Relaxed structures from a DFT study of interstitial H near the interface of HfO2/SiO2 on Si(110)

They can include metastable forms and reference structures, such as a clean host or a free molecule. Learned potentials proposed many of the starting structures, and made any amorphous part.

A periodic cell (H5Hf34O130Si122, net moment 1 μB), relaxed in r2SCAN:
291
Lattice="10.8885 0 0 0 11.549 0 -0.6497 0.8591 35.8661" pbc="T T T"
Si 2.356 5.788 0.127
Si 7.974 5.963 0.181
Si 6.644 7.93 0.234
Si 2.495 9.814 0.235
Si 6.707 3.914 0.272
Si 1.133 7.856 0.268
Si 7.841 9.984 0.337
Si 2.53 2.08 0.449
Si 1.171 0.173 0.542
Si 6.433 0.334 0.491
Si 8.049 1.999 0.474
Si 1.049 3.887 0.514
Si 3.874 5.919 2.052
Si 5.322 4.032 2.229
Si 9.281 5.941 2.209
Si 5.253 7.864 2.163
Si 10.681 7.869 2.243
Si 3.832 9.764 2.213
Si 3.888 2.15 2.35
Si 9.276 9.808 2.259
Si 10.71 0.129 2.433
Si 5.131 0.167 2.382
Si 9.378 2.063 2.388
Si 10.646 4.014 2.423
Si 2.552 5.952 4.09
Si 6.57 7.862 4.139
Si 6.592 0.157 4.224
Si 2.505 2.128 4.245
Si 7.942 2.087 4.238
Si 6.616 4.045 4.195
Si 7.971 5.962 4.168
Si 1.141 7.859 4.181
Si 2.521 9.761 4.187
Si 7.95 9.773 4.201
Si 1.2 0.161 4.284
Si 1.16 4.062 4.285
Si 5.242 0.175 6.139
Si 10.686 0.171 6.147
Si 3.892 2.119 6.143
Si 5.252 4.04 6.115
Si 3.871 5.958 6.077
Si 9.318 5.97 6.11
Si 5.243 7.865 6.082
Si 10.705 7.87 6.131
Si 3.89 9.795 6.12
Si 9.319 9.791 6.133
Si 9.326 2.111 6.162
Si 10.687 4.045 6.204
Si 6.603 4.043 8.047
Si 7.961 5.969 8.029
Si 6.574 7.88 8.016
Si 1.188 11.736 8.024
Si 6.596 0.193 8.063
Si 2.541 2.119 8.067
Si 7.971 2.115 8.097
Si 1.171 4.044 8.132
Si 2.547 5.952 8.057
Si 1.191 7.895 8.05
Si 2.552 9.809 8.068
Si 7.945 9.793 8.059
Si 9.382 6 9.905
Si 5.223 7.882 9.947
Si 10.668 11.718 9.869
Si 3.864 2.138 10.021
Si 9.369 2.125 10.018
Si 5.284 4.026 10
Si 3.884 5.934 10.024
Si -0.16 7.914 9.97
Si 3.879 9.827 10.041
Si 9.315 9.815 9.98
Si 5.244 11.748 9.987
Si 10.702 4.066 10.074
Si 2.336 2.167 11.841
Si 6.829 4.038 11.805
Si 8.075 6.007 11.812
Si 6.677 7.891 11.775
Si 1.091 11.733 11.756
Si 1.217 7.88 11.887
Si 6.643 11.781 11.874
Si 8.089 2.064 11.994
Si 2.524 5.941 11.988
Si 2.51 9.844 11.998
Si 8.022 9.827 11.962
Si 0.999 4.081 12.136
Si 5.344 4.102 13.529
Si 5.131 0.459 13.631
Si 3.786 2.36 13.601
Si 5.383 8.013 13.692
Si -0.137 11.741 13.721
Si 4.037 6.029 13.81
Si 9.265 6.019 13.823
Si -0.072 7.796 13.819
Si 4.089 9.941 13.797
Si 9.49 9.709 13.872
Si 9.201 1.921 14.131
Si 10.432 4.011 14.173
O 1.236 0.374 14.664
H 5.814 0.793 14.884
H 8.259 6.222 14.902
O 6.395 8.349 14.928
O 3.251 2.802 15.122
O 5.598 3.971 15.189
O 0.862 7.824 15.198
O 3.473 5.485 15.282
O 8.769 9.34 15.307
O 8.222 1.506 15.4
O 3.919 9.702 15.421
O 0.257 4.261 15.652
Si 4.075 4.045 15.862
Si 7.274 9.252 15.949
O 6.846 10.82 16.053
Si 1.269 11.582 16.243
O 0.459 10.185 16.34
Si 7.611 0.596 16.64
Si 0.94 8.659 16.587
Si 3.47 9.952 16.947
O 2.727 11.395 16.896
O 0.518 1.185 17.018
Si -0.133 4.543 17.2
O 2.431 8.725 17.213
O 9.399 5.428 17.316
O 4.029 3.944 17.437
O 7.159 8.533 17.358
O 6.526 1.422 17.528
O 8.794 11.652 17.622
O -0.051 8.078 17.682
O 10.421 3.199 18.02
O 1.053 5.313 17.979
O 4.544 9.999 18.148
Si 0.489 1.969 18.417
O 7.059 5.942 18.618
Si 8.649 5.809 18.686
O 1.947 2.358 19.013
Si 6.524 1.849 19.113
O 8.994 7.383 19.143
Hf 6.867 7.987 19.225
Si 10.488 8.057 19.249
O 7.306 3.227 19.291
Hf 3.664 3.792 19.387
Hf 9.113 11.17 19.516
O -0.103 1.051 19.643
Si 1.253 5.592 19.595
O 5.012 2.105 19.735
O 4.818 8.002 19.727
Si 4.271 9.576 19.726
O 2.837 5.629 19.812
O 7.719 9.676 19.9
O 7.277 0.677 19.989
O 9.025 5.027 20.048
O 0.602 7.035 19.98
O 10.399 9.505 19.959
O 2.766 9.856 20.172
O 0.588 4.403 20.454
O 5.042 4.861 20.493
Hf 7.024 4.609 20.704
O 5.266 10.25 20.807
O 6.743 6.777 21.003
Hf 1.637 1.513 21.086
O 3.007 3.031 21.159
Hf 4.547 6.713 21.503
O 9.066 11.343 21.536
O 3.213 0.534 21.746
Hf 6.95 10.859 21.709
Hf 4.622 2.134 21.946
Hf 10.119 4.692 21.922
O 6.421 3.116 22.011
O 9.582 7.532 22.044
O 0.752 11.252 22.009
O 3.132 8.014 22.064
Hf 2.533 10.049 22.202
Hf 10.047 9.498 22.26
O 8.118 5.094 22.476
O 9.454 2.891 22.625
O 7.831 9.282 22.624
O 5.729 0.611 22.717
O 3.477 5.587 22.84
Hf 7.789 7.195 22.803
O 1.058 2.206 22.85
O 0.555 5.593 22.97
O 0.987 8.825 22.986
O 5.662 7.492 23.11
Hf 10.177 0.931 23.224
Hf 1.822 7.007 23.514
Hf 7.585 2.943 23.724
O 8.254 0.979 23.844
O 3.93 2.793 23.781
O 3.828 10.123 23.773
O 9.817 10.557 23.91
O 6.071 4.645 24.359
Hf 4.098 4.776 24.552
Hf 4.89 8.614 24.642
O 6.312 10.299 24.622
O 8.42 6.793 24.695
Hf 5.023 11.965 24.72
Hf 1.892 2.295 24.797
O 3.393 7.191 24.856
O 0.153 1.185 25.027
O 3.069 0.768 25.229
O 6.4 1.907 25.205
O 2.138 4.286 25.252
O 8.351 3.771 25.375
O 0.747 6.853 25.368
Hf 8.228 10.71 25.393
Hf 7.22 5.496 25.893
O 5.949 7.095 25.936
O 9.578 9.294 25.974
Hf 9.841 7.423 26.116
O 8.833 0.762 26.542
O 4.012 5.366 26.6
O 4.563 9.144 26.624
O 5.024 11.619 26.681
Hf 1.823 5.667 26.846
O 1.52 2.012 26.902
Hf 7.558 2.448 26.901
O 4.147 2.525 27.123
O 7.361 10.101 27.093
Hf -0.052 12.056 27.107
O 6.417 4.179 27.224
O 8.58 6.221 27.286
Hf 4.559 7.256 27.439
O 1.704 10.804 27.363
Hf 3.249 0.788 27.453
O 0.229 4.7 27.598
O 2.539 7.49 27.675
H 8.89 3.541 27.869
O -0.072 7.468 27.912
Hf 5.687 10.193 27.975
Hf 4.596 4.016 28.268
Hf 1.165 8.999 28.277
O 2.593 4.478 28.437
O 10.358 10.407 28.454
O -0.312 1.639 28.618
O 6.697 1.786 28.571
Hf 1.106 3.048 28.71
Hf 9.584 5.438 28.882
O 5.434 8.427 28.94
O 5.031 5.952 28.973
O 4.28 11.384 29.092
O 2.586 1.761 29.351
O 8.022 11.392 29.567
Si 9.42 10.6 29.769
O 8.036 4.715 29.944
Si 7.249 1.206 29.98
O 0.086 4.197 30.144
O 1.69 8.952 30.129
O 8.941 9.152 30.209
O 4.718 3.227 30.276
O 9.706 6.715 30.426
Hf 4.077 1.107 30.627
Hf 5.371 7.102 30.593
O 8.291 2.218 30.675
O -0.551 11.335 30.884
O 6.016 0.87 30.958
Si 8.755 7.823 31.082
Si 8.076 3.737 31.206
O 7.201 7.407 31.154
O 3.973 8.271 31.322
Si 2.391 8.403 31.489
O 0.361 2.2 31.733
Si -0.016 3.782 31.72
Si 5.135 3.972 31.692
O 4.767 5.513 31.701
O 1.746 6.966 31.894
O 6.704 3.793 32.063
Si -0.283 12.309 32.12
O 9.347 4.036 32.202
O 3.245 11.727 32.161
O 1.069 4.562 32.647
O 9.147 8.276 32.605
O 2.061 9.388 32.73
O 4.302 3.019 32.766
O 9.208 0.98 32.916
Si 1.263 6.097 33.144
Si 2.245 10.936 33.136
O 0.779 11.611 33.116
O -0.188 6.52 33.716
Si 9.58 7.633 33.987
Si 4.275 2.986 34.387
O 2.259 6.31 34.449
Si 8.91 1.078 34.477
O 2.715 10.912 34.717
O 8.345 6.912 34.768
O 8.086 2.421 34.893
O 2.743 2.999 34.911
O 5.039 4.335 34.909
H 5.076 8.785 34.923
O 8.14 11.262 34.921
O 4.971 1.631 34.974
O 10.221 8.781 34.95
O -0.563 1.218 35.217
H -0.569 4.543 35.266

A periodic cell (H5Hf34O130Si122, net moment 1 μB), relaxed in r2SCAN:
291
Lattice="10.8885 0 0 0 11.549 0 -0.6497 0.8591 35.8661" pbc="T T T"
Si 2.396 5.822 0.143
Si 2.541 9.84 0.22
Si 6.744 3.968 0.349
Si 8.017 5.996 0.256
Si 1.179 7.883 0.291
Si 6.711 7.974 0.256
Si 7.901 10.038 0.351
Si 6.489 0.371 0.537
Si 2.601 2.119 0.451
Si 1.105 3.912 0.526
Si 1.242 0.213 0.559
Si 8.075 2.062 0.566
Si 3.914 5.955 2.07
Si 5.299 7.899 2.176
Si 3.875 9.788 2.211
Si 5.343 4.068 2.273
Si 9.337 5.966 2.254
Si 10.728 7.899 2.266
Si 9.336 9.84 2.269
Si 5.167 0.193 2.406
Si 9.441 2.086 2.437
Si 3.93 2.173 2.37
Si 10.699 4.043 2.439
Si 10.775 0.156 2.454
Si 2.589 5.979 4.11
Si 6.638 0.172 4.242
Si 6.661 4.063 4.222
Si 8.011 5.986 4.198
Si 1.185 7.881 4.202
Si 6.615 7.881 4.156
Si 2.566 9.782 4.195
Si 7.995 9.796 4.21
Si 1.248 0.175 4.312
Si 7.984 2.108 4.269
Si 2.542 2.15 4.264
Si 1.206 4.081 4.304
Si 5.288 4.055 6.134
Si 3.915 5.971 6.092
Si 9.358 5.98 6.136
Si 5.283 7.881 6.097
Si 10.741 7.885 6.149
Si 3.935 9.802 6.126
Si 9.358 9.801 6.148
Si 5.28 0.188 6.152
Si 10.722 0.184 6.167
Si 3.936 2.128 6.155
Si 9.366 2.121 6.188
Si 10.723 4.06 6.22
Si 7.991 5.977 8.046
Si 6.611 7.881 8.034
Si 1.228 11.734 8.038
Si 6.632 0.196 8.075
Si 2.577 2.123 8.077
Si 8.001 2.123 8.116
Si 1.212 4.043 8.142
Si 6.638 4.045 8.065
Si 2.582 5.956 8.07
Si 1.23 7.895 8.064
Si 2.587 9.814 8.07
Si 7.976 9.801 8.071
Si 9.416 5.989 9.914
Si 10.7 11.721 9.879
Si 3.896 2.131 10.03
Si 9.406 2.116 10.025
Si 5.313 4.021 10.013
Si 3.919 5.925 10.039
Si -0.135 7.912 9.975
Si 5.251 7.879 9.961
Si 3.913 9.82 10.04
Si 9.352 9.809 9.986
Si 5.273 11.746 9.994
Si -0.159 4.066 10.075
Si 6.859 4.014 11.819
Si 8.095 5.989 11.812
Si 6.707 7.869 11.791
Si 1.123 11.726 11.764
Si 2.369 2.163 11.86
Si 1.246 7.863 11.885
Si 6.674 11.764 11.875
Si 8.117 2.051 11.998
Si 2.549 5.936 11.997
Si 2.525 9.839 11.982
Si 8.038 9.815 11.956
Si 1.031 4.066 12.135
Si 5.373 4.092 13.542
Si 5.155 0.434 13.627
Si 3.83 2.336 13.61
Si 5.388 7.998 13.692
Si -0.122 11.704 13.72
Si 4.071 6.001 13.814
Si 9.288 5.993 13.821
Si -0.064 7.777 13.8
Si 4.105 9.917 13.759
Si 9.498 9.68 13.859
Si 9.232 1.89 14.133
Si 10.45 3.986 14.165
O 1.249 11.841 14.688
H 5.859 0.706 14.883
H 8.293 6.211 14.909
O 6.366 8.322 14.974
O 3.282 2.775 15.141
O 5.632 3.944 15.213
O 0.86 7.797 15.197
O 3.505 5.47 15.306
O 8.765 9.326 15.305
O 8.25 1.469 15.42
O 3.865 9.699 15.387
O 0.271 4.225 15.667
Si 4.105 4.024 15.856
Si 7.281 9.219 15.951
O 6.849 10.779 16.122
Si 1.263 11.524 16.262
O 0.439 10.138 16.413
Si 7.621 0.572 16.642
Si 0.94 8.608 16.586
Si 3.459 9.904 16.916
O 0.51 1.141 17.025
O 2.707 11.344 16.952
Si -0.116 4.497 17.203
O 2.434 8.669 17.212
O 4.055 3.915 17.447
O 9.416 5.382 17.358
O 7.197 8.486 17.373
O 6.543 1.403 17.548
O -0.032 7.993 17.691
O 8.797 11.631 17.652
O 10.426 3.162 18.044
O 1.077 5.246 18.007
O 4.55 9.918 18.112
Si 0.489 1.926 18.413
Si 8.655 5.75 18.715
O 7.063 5.879 18.655
O 1.951 2.311 19.019
Si 6.528 1.801 19.129
O 8.996 7.325 19.171
Hf 6.869 7.931 19.205
Si 10.498 7.989 19.246
O 7.321 3.167 19.354
Hf 3.669 3.712 19.363
Hf 9.144 11.129 19.508
Si 1.262 5.527 19.616
O -0.1 1.017 19.657
O 4.789 7.901 19.68
Si 4.245 9.478 19.666
O 5.019 2.052 19.771
O 2.848 5.57 19.857
O 7.739 9.618 19.909
O 7.288 0.616 19.993
O 0.597 6.966 20.009
O 10.405 9.438 19.967
O 9.015 4.98 20.096
O 2.748 9.801 20.129
O 0.591 4.336 20.477
O 5.037 4.777 20.515
Hf 7.013 4.556 20.74
O 5.248 10.124 20.756
O 6.72 6.717 21.032
Hf 1.619 1.489 21.089
O 3.008 2.972 21.158
Hf 4.503 6.635 21.436
Hf 6.925 10.775 21.617
O 9.066 11.277 21.557
O 3.184 12.044 21.79
Hf 10.109 4.629 21.926
Hf 4.597 2.119 22.006
O 3.113 7.973 22.032
O 0.735 11.211 22
O 6.407 3.058 22.069
O 9.542 7.448 22.059
Hf 2.5 10.007 22.137
Hf 10.002 9.411 22.224
O 8.097 5.014 22.544
O 7.807 9.232 22.634
O 5.659 12.01 22.631
O 9.463 2.842 22.691
O 3.412 5.577 22.815
Hf 7.757 7.134 22.842
O 1.021 2.172 22.853
O 0.954 8.778 22.906
O 0.533 5.537 22.967
O 5.621 7.407 23.109
Hf 10.158 0.845 23.227
Hf 1.768 6.981 23.441
Hf 7.601 2.901 23.747
O 3.751 2.891 23.753
O 3.782 10.038 23.76
O 8.239 0.935 23.865
O 9.847 10.42 23.939
O 5.981 4.694 24.455
Hf 4.011 4.843 24.565
Hf 4.848 8.486 24.606
O 6.276 10.115 24.604
Hf 4.993 11.689 24.586
O 8.405 6.719 24.742
O 6.059 1.895 24.774
Hf 1.921 2.288 24.768
O 3.3 7.138 24.835
O 0.254 1.023 24.985
O 3.176 0.77 25.284
O 2.055 4.28 25.29
O 0.594 6.866 25.304
Hf 8.238 10.42 25.272
O 7.97 3.524 25.649
Hf 7.209 5.495 25.986
O 5.858 7.068 25.968
Hf 9.788 7.642 26.106
O -0.262 9.494 26.435
O 8.913 11.853 26.449
O 4.596 9.253 26.596
O 5.378 11.804 26.641
Hf 6.431 2.39 26.717
O 3.854 5.446 26.652
Hf 1.657 5.768 26.782
O 1.574 1.965 26.888
Hf -0.084 11.743 26.905
O 7.518 9.604 26.987
O 4.4 2.585 27.155
O 8.599 6.297 27.296
Hf 3.31 0.754 27.429
O 6.226 4.329 27.381
O 1.879 10.831 27.436
O 0.126 4.588 27.498
Hf 4.478 7.352 27.456
O 2.486 7.587 27.55
O -0.001 7.247 27.909
Hf 5.896 10.161 27.879
Hf 1.078 9.041 28.132
O -0.479 1.7 28.381
Hf 4.393 4.209 28.381
O 6.84 1.718 28.505
O 2.431 4.566 28.45
Hf 1.108 3.053 28.598
O -0.431 10.515 28.672
H 9.61 1.769 28.921
Hf 9.778 5.654 28.874
O 5.452 8.503 28.929
O 4.857 6.075 29.038
O 4.417 11.434 29.011
O 2.656 1.807 29.239
O 8.263 4.57 29.618
O 7.983 11.287 29.561
Si 7.285 1.162 29.941
Si 9.427 10.581 29.895
O 1.646 8.913 30.018
O 0.182 4.246 30.059
O 4.653 3.289 30.275
O 8.976 9.11 30.255
O 8.422 2.157 30.524
Hf 4.115 1.12 30.577
O 9.734 6.713 30.556
Hf 5.323 7.205 30.648
O 6.055 0.964 30.945
Si 8.191 3.723 30.982
O 10.212 11.389 31.038
O 7.195 7.384 31.123
Si 8.745 7.816 31.173
O 3.928 8.389 31.317
Si 2.322 8.472 31.418
O 0.392 2.248 31.605
Si 0.053 3.845 31.642
Si 5.193 4.014 31.674
O 4.826 5.561 31.709
O 6.797 3.839 31.776
O 1.764 7.013 31.875
O 9.389 4.075 32.034
O 3.252 11.76 32.089
Si -0.281 0.879 32.186
O 1.104 4.613 32.599
O 1.939 9.495 32.611
O 9.054 8.3 32.689
O 4.455 3.067 32.794
O 9.245 1.212 32.977
Si 1.278 6.151 33.135
Si 2.246 10.997 33.108
O 0.827 11.772 33.144
O -0.192 6.553 33.653
Si 9.589 7.645 34.044
Si 4.369 3.04 34.425
O 2.265 6.361 34.433
Si 8.938 1.199 34.549
O 2.745 10.9 34.665
O 8.4 6.888 34.838
O 2.822 3.053 34.904
O 5.126 4.394 34.931
H 5.157 8.813 34.931
O 8.177 11.357 34.916
O 5.046 1.676 34.999
O 8.113 2.532 34.963
O -0.624 8.8 34.96
O -0.526 1.295 35.264
H -0.499 4.586 35.263

A periodic cell (H5Hf34O130Si122, net moment 1 μB), relaxed in r2SCAN:
291
Lattice="10.8885 0 0 0 11.549 0 -0.6497 0.8591 35.8661" pbc="T T T"
Si 2.419 5.871 0.18
Si 6.769 3.977 0.327
Si 8.03 6.014 0.269
Si 1.199 7.927 0.328
Si 6.723 7.991 0.254
Si 2.556 9.884 0.267
Si 7.922 10.048 0.338
Si 1.24 0.252 0.546
Si 6.515 0.387 0.518
Si 8.111 2.067 0.509
Si 2.602 2.154 0.456
Si 1.122 3.96 0.533
Si 3.942 5.981 2.083
Si 5.318 7.925 2.179
Si 3.902 9.82 2.229
Si 5.368 4.084 2.256
Si 9.344 5.993 2.266
Si 10.733 7.929 2.281
Si 9.34 9.867 2.267
Si 5.196 0.226 2.395
Si 10.772 0.188 2.435
Si 9.443 2.116 2.411
Si 3.945 2.199 2.365
Si 10.705 4.071 2.439
Si 2.598 5.997 4.109
Si 6.648 0.198 4.242
Si 6.668 4.084 4.217
Si 8.014 6.006 4.203
Si 1.198 7.902 4.207
Si 6.627 7.904 4.16
Si 2.572 9.807 4.196
Si 8.001 9.819 4.207
Si 1.254 0.201 4.292
Si 7.991 2.13 4.253
Si 2.55 2.17 4.255
Si 1.214 4.1 4.304
Si 5.278 0.2 6.147
Si 10.723 0.195 6.148
Si 5.285 4.064 6.123
Si 3.915 5.982 6.092
Si 9.362 5.992 6.136
Si 5.28 7.892 6.09
Si 10.742 7.895 6.145
Si 3.935 9.816 6.127
Si 9.362 9.815 6.142
Si 3.934 2.14 6.151
Si 9.37 2.134 6.175
Si 10.723 4.068 6.215
Si 7.983 5.975 8.037
Si 6.608 7.885 8.024
Si 1.223 11.736 8.022
Si 6.627 0.197 8.068
Si 2.567 2.122 8.066
Si 7.994 2.121 8.098
Si 1.203 4.043 8.14
Si 6.634 4.045 8.055
Si 2.574 5.952 8.063
Si 1.224 7.893 8.063
Si 2.578 9.812 8.063
Si 7.97 9.8 8.055
Si 9.399 5.977 9.91
Si 5.239 7.867 9.944
Si 10.683 11.71 9.855
Si 3.881 2.124 10.02
Si 9.392 2.103 10.01
Si 5.299 4.011 9.999
Si 3.909 5.916 10.029
Si -0.153 7.898 9.967
Si 3.903 9.809 10.032
Si 9.338 9.798 9.972
Si 5.256 11.738 9.98
Si -0.177 4.053 10.069
Si 1.106 11.712 11.74
Si 2.35 2.148 11.848
Si 6.837 3.996 11.811
Si 8.073 5.971 11.807
Si 6.683 7.851 11.779
Si 1.229 7.845 11.875
Si 8.011 9.798 11.933
Si 6.653 11.75 11.863
Si 8.099 2.035 11.979
Si 2.533 5.918 11.98
Si 2.503 9.821 11.964
Si 1.013 4.051 12.129
Si 5.351 4.068 13.535
Si 5.132 0.411 13.616
Si 3.807 2.313 13.604
Si 5.357 7.978 13.673
Si 4.075 9.898 13.741
Si -0.144 11.682 13.692
Si 4.047 5.979 13.801
Si 9.27 5.973 13.815
Si -0.089 7.764 13.782
Si 9.471 9.665 13.827
Si 9.217 1.875 14.11
Si 10.436 3.968 14.156
O 1.23 11.798 14.667
H 5.833 0.677 14.876
H 8.282 6.19 14.911
O 6.33 8.305 14.966
O 3.258 2.748 15.144
O 5.609 3.924 15.214
O 0.824 7.809 15.194
O 3.478 5.45 15.301
O 8.738 9.326 15.284
O 8.224 1.45 15.399
O 3.827 9.685 15.377
O 0.251 4.21 15.674
Si 4.08 4.005 15.842
Si 7.256 9.204 15.921
O 6.816 10.758 16.135
Si 1.235 11.519 16.243
O 0.395 10.148 16.445
Si 7.587 0.564 16.613
Si 0.9 8.614 16.579
Si 3.422 9.896 16.899
O 0.497 1.166 16.982
O 2.675 11.338 16.951
Si -0.129 4.484 17.204
O 2.392 8.669 17.216
O 7.185 8.459 17.348
O 4.023 3.903 17.443
O 9.41 5.379 17.377
O 6.509 1.401 17.525
O 8.761 11.639 17.642
O -0.073 7.986 17.686
O 1.067 5.225 18.025
O 10.401 3.16 18.063
O 4.514 9.906 18.105
Si 0.46 1.909 18.388
Si 8.636 5.735 18.724
O 7.043 5.852 18.66
O 1.913 2.3 19.021
Si 6.494 1.784 19.102
O 8.964 7.312 19.186
Hf 6.84 7.915 19.162
Si 10.465 7.986 19.237
Hf 3.621 3.699 19.343
O 7.294 3.144 19.357
Hf 9.106 11.124 19.483
O -0.123 0.974 19.617
Si 1.245 5.54 19.624
O 4.76 7.888 19.667
Si 4.201 9.463 19.65
O 4.984 2.042 19.755
O 2.833 5.582 19.872
O 7.683 9.606 19.881
O 7.235 0.594 19.972
O 0.572 6.977 20.009
O 10.355 9.427 19.972
O 8.986 4.971 20.114
O 2.702 9.773 20.122
O 0.576 4.369 20.515
O 5.008 4.746 20.512
Hf 6.985 4.529 20.736
O 5.182 10.111 20.763
O 6.674 6.695 21.027
Hf 1.572 1.467 21.073
O 2.974 2.956 21.152
Hf 4.471 6.612 21.395
O 9.017 11.284 21.535
Hf 6.887 10.74 21.583
O 3.155 12.026 21.803
Hf 10.087 4.677 21.946
Hf 4.572 2.09 21.955
O 3.085 7.952 22.03
O 0.713 11.177 22
O 6.382 3.04 22.08
O 9.531 7.409 22.098
Hf 2.476 9.997 22.123
Hf 9.975 9.406 22.216
O 8.056 5.008 22.561
O 7.774 9.187 22.582
O 5.651 11.999 22.629
O 9.45 2.874 22.703
O 3.397 5.563 22.811
Hf 7.71 7.112 22.812
O 1.03 2.166 22.873
O 0.93 8.767 22.937
O 0.518 5.547 23.031
O 5.587 7.387 23.12
Hf 10.147 0.857 23.184
Hf 1.786 6.984 23.447
O 3.753 2.876 23.738
Hf 7.59 2.902 23.749
O 3.769 10.016 23.77
O 8.253 0.966 23.935
O 9.764 10.46 23.878
O 5.98 4.682 24.475
Hf 4.014 4.816 24.532
Hf 4.869 8.492 24.615
O 6.282 10.136 24.628
Hf 4.95 11.672 24.561
Hf 1.905 2.292 24.727
O 6.051 1.865 24.805
O 8.337 6.759 24.772
O 3.311 7.117 24.864
O 0.236 1.042 25.004
O 3.121 0.786 25.292
O 2.086 4.265 25.304
O 0.671 6.839 25.384
Hf 8.282 10.596 25.377
O 7.958 3.513 25.659
Hf 7.169 5.456 26.011
O 5.876 7.089 26.013
O 9.745 9.294 26.039
Hf 9.789 7.403 26.131
O 8.909 12.061 26.516
O 4.521 9.25 26.606
O 5.241 11.816 26.638
Hf 6.431 2.338 26.73
O 3.907 5.425 26.665
Hf 1.772 5.73 26.772
O 1.511 2.027 26.947
Hf -0.074 12.038 26.989
O 7.381 9.875 27.051
O 4.386 2.583 27.201
O 8.595 6.163 27.339
Hf 3.264 0.8 27.427
O 6.263 4.268 27.425
O 1.742 10.841 27.366
Hf 4.482 7.365 27.47
O 0.188 4.709 27.573
O 2.459 7.571 27.623
Hf 5.746 10.228 27.917
O -0.131 7.452 28.005
Hf 1.129 9.049 28.285
Hf 4.45 4.215 28.42
O 6.806 1.552 28.493
O -0.504 1.861 28.5
O 2.492 4.609 28.512
O -0.487 10.506 28.477
Hf 1.149 3.145 28.707
O 5.386 8.524 28.942
Hf 9.794 5.698 28.972
O 4.942 6.082 29.033
O 4.298 11.458 29.033
H 9.607 1.923 29.087
O 2.632 1.851 29.285
O 8.284 4.606 29.695
O 8.023 11.239 29.686
Si 9.514 10.615 29.837
Si 7.287 1.111 29.96
O 0.197 4.311 30.133
O 1.753 8.985 30.089
O 4.695 3.298 30.294
O 9.292 9.125 30.297
O 8.405 2.167 30.482
Hf 4.104 1.155 30.621
Hf 5.396 7.228 30.646
O 9.772 6.707 30.67
O -0.495 11.515 30.842
O 6.043 0.933 30.949
Si 8.202 3.712 31.028
O 7.268 7.549 31.017
Si 8.829 7.889 31.215
O 4.013 8.394 31.365
Si 2.418 8.473 31.5
O 0.451 2.291 31.645
Si 0.073 3.875 31.718
Si 5.222 4.02 31.707
O 4.917 5.58 31.704
O 6.817 3.796 31.83
O 1.824 7.014 31.875
Si -0.225 0.882 32.138
O 9.398 4.034 32.087
O 3.273 11.761 32.111
O 1.117 4.654 32.657
O 9.025 8.368 32.74
O 2.025 9.476 32.688
O 4.434 3.076 32.786
O 9.268 1.127 32.906
O 0.841 11.722 33.092
Si 1.302 6.201 33.17
Si 2.282 11.002 33.153
O -0.176 6.636 33.616
Si 9.604 7.702 34.083
Si 4.368 3.056 34.434
Si 8.975 1.175 34.501
O 2.284 6.43 34.451
O 2.762 10.959 34.701
O 8.155 2.516 34.902
O 2.822 3.078 34.897
O 5.141 4.412 34.9
O 8.436 6.91 34.86
H 5.17 8.827 34.927
O 8.209 11.347 34.895
O 5.051 1.689 34.981
O -0.593 8.852 34.978
O -0.471 1.293 35.179
H -0.469 4.654 35.253
